Relaxed structures: Fm-3m Au(111) on P21/c ZnAs2(100)

17 cells of Au(111) on 2 of ZnAs2(100), with [2-31] along [010]; the film is strained by +0.8% and −2.7% in the plane and +1.3% along its normal. The learned potential PET-MAD placed the film on the substrate, for up to three pairs of terminations. DFT then relaxed up to 6 Å on each side of the interface, with the rest of the substrate held and the rest of the film rigid, and the same atoms of each slab alone.

The interface (As96Au85Zn48), relaxed in r2SCAN+rVV10:
229
Lattice="7.6511 0 0 0 15.9551 0 0 0 50.4" pbc="T T F"
As 4.222 0.972 6.62
As 7.254 4.96 6.622
As 4.222 8.95 6.62
As 7.254 12.937 6.622
Zn 6.577 0.993 7.167
Zn 4.898 4.982 7.17
Zn 6.577 8.971 7.167
Zn 4.898 12.96 7.17
As 3.851 2.945 8.045
As 7.62 6.935 8.045
As 3.851 10.922 8.045
As 7.62 14.913 8.045
As 7.585 3.022 8.1
As 3.891 7.013 8.103
As 7.585 11 8.1
As 3.891 14.99 8.103
Zn 1.919 2.98 9.51
Zn 1.904 6.97 9.508
Zn 1.919 10.958 9.51
Zn 1.904 14.947 9.508
As 5.689 3 9.661
As 5.787 6.988 9.665
As 5.689 10.977 9.661
As 5.787 14.965 9.665
As 1.873 0.986 10.845
As 1.952 4.976 10.845
As 1.873 8.964 10.845
As 1.952 12.954 10.845
Zn 5.753 1.008 11.012
Zn 5.724 4.994 11.013
Zn 5.753 8.985 11.012
Zn 5.724 12.972 11.013
As 0.058 0.979 12.445
As 3.74 1.01 12.405
As 0.085 4.999 12.405
As 3.768 4.968 12.445
As 0.058 8.957 12.445
As 3.74 8.988 12.405
As 3.768 12.946 12.445
As 0.085 12.976 12.405
As 0.574 2.997 13.735
As 3.251 6.986 13.735
As 0.574 10.975 13.735
As 3.251 14.964 13.735
Zn 3.054 2.981 13.766
Zn 0.772 6.97 13.766
Zn 3.054 10.959 13.766
Zn 0.772 14.948 13.766
As 4.4 2.976 15.801
Zn 6.88 2.992 15.77
Zn 4.597 6.981 15.77
As 7.077 6.965 15.801
As 4.4 10.954 15.801
Zn 6.88 10.97 15.77
As 7.077 14.943 15.801
Zn 4.597 14.958 15.77
As 3.911 0.975 17.131
As 7.593 1.005 17.09
As 3.883 4.994 17.09
As 7.566 4.963 17.131
As 3.911 8.952 17.131
As 7.593 8.983 17.09
As 7.566 12.941 17.131
As 3.883 12.972 17.09
Zn 1.908 0.994 18.553
Zn 1.917 4.983 18.553
Zn 1.908 8.971 18.553
Zn 1.917 12.96 18.553
As 5.774 0.994 18.681
As 5.702 4.982 18.681
As 5.774 8.971 18.681
As 5.702 12.96 18.681
As 1.877 2.989 19.898
As 1.949 6.978 19.898
As 1.877 10.966 19.898
As 1.949 14.955 19.898
Zn 5.743 2.989 20.026
Zn 5.734 6.977 20.026
Zn 5.743 10.966 20.026
Zn 5.734 14.955 20.026
As 3.74 3.008 21.448
As 0.085 6.996 21.448
As 3.74 10.985 21.448
As 0.085 14.974 21.448
As 0.058 2.977 21.489
As 3.768 6.966 21.489
As 0.058 10.955 21.489
As 3.768 14.943 21.489
Zn 0.772 0.99 22.81
As 3.251 1.006 22.779
As 0.574 4.995 22.779
Zn 3.054 4.979 22.81
Zn 0.772 8.968 22.81
As 3.251 8.984 22.779
As 0.574 12.973 22.779
Zn 3.054 12.957 22.81
Zn 4.597 1.001 24.813
As 7.077 0.985 24.844
As 4.4 4.974 24.844
Zn 6.88 4.99 24.813
Zn 4.597 8.978 24.813
As 7.077 8.963 24.844
As 4.4 12.951 24.844
Zn 6.88 12.967 24.813
As 7.593 3.003 26.134
As 3.883 6.992 26.134
As 7.593 10.981 26.134
As 3.883 14.969 26.134
As 3.911 2.972 26.175
As 7.566 6.961 26.175
As 3.911 10.95 26.175
As 7.566 14.939 26.175
Zn 1.917 2.986 27.602
Zn 1.911 6.987 27.598
Zn 1.913 10.952 27.599
Zn 1.91 14.952 27.604
As 5.769 2.995 27.719
As 5.702 6.988 27.714
As 5.774 10.971 27.715
As 5.708 14.964 27.719
As 1.877 4.993 28.945
As 1.87 12.945 28.948
As 1.954 0.993 28.955
Zn 5.702 4.997 29.05
As 1.954 8.97 28.975
Zn 5.731 1.003 29.061
Zn 5.734 8.981 29.056
Zn 5.786 12.965 29.05
As 3.781 12.975 30.441
As 3.789 0.947 30.54
As 0.066 1.05 30.489
As 0.016 4.973 30.486
As 3.736 5.052 30.512
As 3.803 8.912 30.541
As 0.058 9.038 30.496
As 0.059 12.905 30.561
As 3.117 2.993 31.719
As 0.715 14.976 31.713
As 0.514 6.998 31.806
As 3.325 10.966 31.811
Zn 0.574 3.065 31.913
Zn 3.257 14.862 31.916
Zn 3.142 7 31.961
Zn 0.68 10.934 31.966
Au 6.381 3.804 33.905
Au 6.687 6.649 33.864
Au 4.833 11.292 33.86
Au 5.135 14.139 33.906
Au 5.756 0.988 34.046
Au 4.069 5.668 34.029
Au 4.446 8.453 33.995
Au 7.053 9.486 33.968
Au 3.705 2.89 34.112
Au 7.433 12.284 34.051
Au 2.501 13.233 34.142
Au 0.175 15.06 34.118
Au 3.048 0.104 34.19
Au 0.819 1.894 34.189
Au 1.351 4.709 34.166
Au 1.797 7.566 34.203
Au 2.055 10.384 34.187
Au 5.654 5.368 36.391
Au 6.054 8.167 36.433
Au 4.216 12.841 36.449
Au 7.373 0.652 36.52
Au 2.463 1.626 36.512
Au 5.169 2.558 36.499
Au 0.195 3.495 36.541
Au 2.946 4.433 36.511
Au 0.65 6.303 36.502
Au 3.373 7.234 36.538
Au 1.06 9.116 36.519
Au 3.776 10.039 36.45
Au 6.411 10.986 36.463
Au 1.497 11.943 36.527
Au 6.882 13.792 36.472
Au 1.946 14.754 36.538
Au 4.696 15.663 36.521
Au 1.372 0.329 38.882
Au 4.073 1.267 38.882
Au 6.773 2.206 38.882
Au 1.822 3.144 38.882
Au 4.523 4.083 38.882
Au 7.223 5.021 38.882
Au 2.272 5.96 38.882
Au 4.973 6.898 38.882
Au 0.022 7.837 38.882
Au 2.723 8.776 38.882
Au 5.423 9.714 38.882
Au 0.472 10.653 38.882
Au 3.173 11.591 38.882
Au 5.873 12.53 38.882
Au 0.922 13.468 38.882
Au 3.623 14.407 38.882
Au 6.323 15.345 38.882
Au 3.021 0.016 41.287
Au 5.721 0.955 41.287
Au 0.77 1.894 41.287
Au 3.471 2.832 41.287
Au 6.171 3.771 41.287
Au 1.22 4.709 41.287
Au 3.921 5.648 41.287
Au 6.621 6.586 41.287
Au 1.671 7.525 41.287
Au 4.371 8.463 41.287
Au 7.071 9.402 41.287
Au 2.121 10.34 41.287
Au 4.821 11.279 41.287
Au 7.521 12.217 41.287
Au 2.571 13.156 41.287
Au 5.271 14.095 41.287
Au 0.32 15.033 41.287
Au 7.37 0.636 43.754
Au 2.419 1.575 43.754
Au 5.119 2.513 43.754
Au 0.169 3.452 43.754
Au 2.869 4.39 43.754
Au 5.569 5.329 43.754
Au 0.619 6.267 43.754
Au 3.319 7.206 43.754
Au 6.019 8.144 43.754
Au 1.069 9.083 43.754
Au 3.769 10.022 43.754
Au 6.47 10.96 43.754
Au 1.519 11.899 43.754
Au 4.219 12.837 43.754
Au 6.92 13.776 43.754
Au 1.969 14.714 43.754
Au 4.669 15.653 43.754

The strained slab of Fm-3m Au(111) alone (Au85), relaxed in r2SCAN+rVV10:
85
Lattice="7.6511 0 0 0 15.9551 0 0 0 23.04" pbc="T T F"
Au 3.068 0.07 6.7
Au 5.771 1.01 6.701
Au 0.822 1.948 6.701
Au 3.522 2.885 6.7
Au 6.222 3.825 6.701
Au 1.271 4.763 6.701
Au 3.97 5.702 6.701
Au 6.67 6.641 6.702
Au 1.718 7.579 6.702
Au 4.418 8.518 6.701
Au 7.117 9.456 6.702
Au 2.166 10.394 6.702
Au 4.865 11.334 6.701
Au 7.565 12.272 6.701
Au 2.615 13.209 6.701
Au 5.315 14.15 6.701
Au 0.366 15.087 6.7
Au 7.404 0.665 9.138
Au 2.454 1.605 9.138
Au 5.155 2.543 9.138
Au 0.204 3.481 9.138
Au 2.904 4.42 9.138
Au 5.604 5.358 9.138
Au 0.653 6.296 9.138
Au 3.353 7.236 9.138
Au 6.053 8.174 9.138
Au 1.102 9.113 9.139
Au 3.802 10.052 9.138
Au 6.502 10.99 9.138
Au 1.551 11.929 9.138
Au 4.251 12.867 9.139
Au 6.952 13.805 9.138
Au 2.002 14.745 9.138
Au 4.703 15.683 9.138
Au 1.387 0.326 11.524
Au 4.087 1.264 11.524
Au 6.787 2.203 11.524
Au 1.837 3.141 11.524
Au 4.537 4.08 11.524
Au 7.237 5.019 11.524
Au 2.287 5.957 11.524
Au 4.987 6.896 11.524
Au 0.036 7.834 11.524
Au 2.737 8.773 11.524
Au 5.437 9.711 11.524
Au 0.486 10.65 11.524
Au 3.187 11.588 11.524
Au 5.887 12.527 11.524
Au 0.936 13.465 11.524
Au 3.637 14.404 11.524
Au 6.337 15.342 11.524
Au 3.035 0.014 13.93
Au 5.735 0.952 13.93
Au 0.784 1.891 13.93
Au 3.485 2.829 13.93
Au 6.185 3.768 13.93
Au 1.235 4.706 13.93
Au 3.935 5.645 13.93
Au 6.635 6.583 13.93
Au 1.685 7.522 13.93
Au 4.385 8.46 13.93
Au 7.085 9.399 13.93
Au 2.135 10.338 13.93
Au 4.835 11.276 13.93
Au 7.535 12.215 13.93
Au 2.585 13.153 13.93
Au 5.285 14.092 13.93
Au 0.334 15.03 13.93
Au 7.384 0.633 16.396
Au 2.433 1.572 16.396
Au 5.133 2.51 16.396
Au 0.183 3.449 16.396
Au 2.883 4.387 16.396
Au 5.584 5.326 16.396
Au 0.633 6.264 16.396
Au 3.333 7.203 16.396
Au 6.034 8.142 16.396
Au 1.083 9.08 16.396
Au 3.783 10.019 16.396
Au 6.484 10.957 16.396
Au 1.533 11.896 16.396
Au 4.233 12.834 16.396
Au 6.934 13.773 16.396
Au 1.983 14.711 16.396
Au 4.683 15.65 16.396
